Relaxed crystal structures

Ca4MgGa8O17 (P1), no spin, relaxed in r2SCAN+U:
{"group": "P1", "cell": {"a": 5.942, "b": 5.944, "c": 11.319, "alpha": 82.55, "beta": 90.07, "gamma": 60.05}, "sites": [["Ca", "1a", 0, 0, 0], ["Ca", "1a", 0.078, 0.8384, 0.4966], ["Ca", "1a", 0.3325, 0.334, 0.0073], ["Ca", "1a", 0.7446, 0.5056, 0.4894], ["Ga", "1a", 0.0363, 0.2588, 0.2479], ["Ga", "1a", 0.2836, 0.9202, 0.7485], ["Ga", "1a", 0.288, 0.4236, 0.7409], ["Mg", "1a", 0.3737, 0.5843, 0.2488], ["Ga", "1a", 0.409, 0.1791, 0.4758], ["Ga", "1a", 0.6644, 0.6644, 0.021], ["Ga", "1a", 0.6995, 0.9218, 0.2484], ["Ga", "1a", 0.7888, 0.9203, 0.7482], ["Ga", "1a", 0.7911, 0.4173, 0.7556], ["O", "1a", 0.0157, 0.9429, 0.2484], ["O", "1a", 0.1152, 0.1841, 0.424], ["O", "1a", 0.1306, 0.7221, 0.8404], ["O", "1a", 0.1466, 0.2142, 0.8401], ["O", "1a", 0.3654, 0.2431, 0.2249], ["O", "1a", 0.3806, 0.6537, 0.0707], ["O", "1a", 0.3919, 0.4897, 0.4273], ["O", "1a", 0.4407, 0.1158, 0.6503], ["O", "1a", 0.4404, 0.6266, 0.6572], ["O", "1a", 0.6322, 0.2279, 0.8401], ["O", "1a", 0.6382, 0.7243, 0.8466], ["O", "1a", 0.6872, 0.9311, 0.0729], ["O", "1a", 0.6938, 0.9085, 0.4238], ["O", "1a", 0.7273, 0.5804, 0.2717], ["O", "1a", 0.9324, 0.1189, 0.6556], ["O", "1a", 0.9396, 0.6121, 0.6563], ["O", "1a", 0.9613, 0.3523, 0.0715]]}

Ca4MgGa8O17 (C2), no spin, relaxed in r2SCAN+U:
{"group": "C2", "cell": {"a": 10.298, "b": 5.928, "c": 11.24, "beta": 98.66}, "sites": [["Ca", "4c", 0.0407, 0, 0.7564], ["Ca", "4c", 0.2084, 0.4952, 0.7477], ["Mg", "2a", 0, 0.2453, 0], ["Ga", "2a", 0, 0.7489, 0], ["Ga", "2b", 0, 0.6624, 0.5], ["Ga", "4c", 0.1287, 0.5012, 0.2697], ["Ga", "4c", 0.1683, 0.1674, 0.4995], ["Ga", "4c", 0.2476, 0.9964, 0.9926], ["O", "2b", 0, 0.9996, 0.5], ["O", "4c", 0.004, 0.6523, 0.6707], ["O", "4c", 0.1005, 0.502, 0.1014], ["O", "4c", 0.1019, 0.9825, 0.0964], ["O", "4c", 0.1332, 0.21, 0.3287], ["O", "4c", 0.1524, 0.7431, 0.9044], ["O", "4c", 0.1535, 0.251, 0.9051], ["O", "4c", 0.1709, 0.499, 0.5252], ["O", "4c", 0.213, 0.1334, 0.67]]}

K2FeO4 (Pnma), relaxed in r2SCANh:
{"group": "Pnma", "cell": {"a": 7.628, "b": 5.789, "c": 10.253}, "sites": [["K", "4c", 0.0153, 0.25, 0.1957], ["K", "4c", 0.3377, 0.25, 0.9115], ["Fe", "4c", 0.2692, 0.25, 0.5779], ["O", "4c", 0.2015, 0.25, 0.4268], ["O", "4c", 0.4816, 0.25, 0.585], ["O", "8d", 0.1916, 0.0205, 0.6494]]}
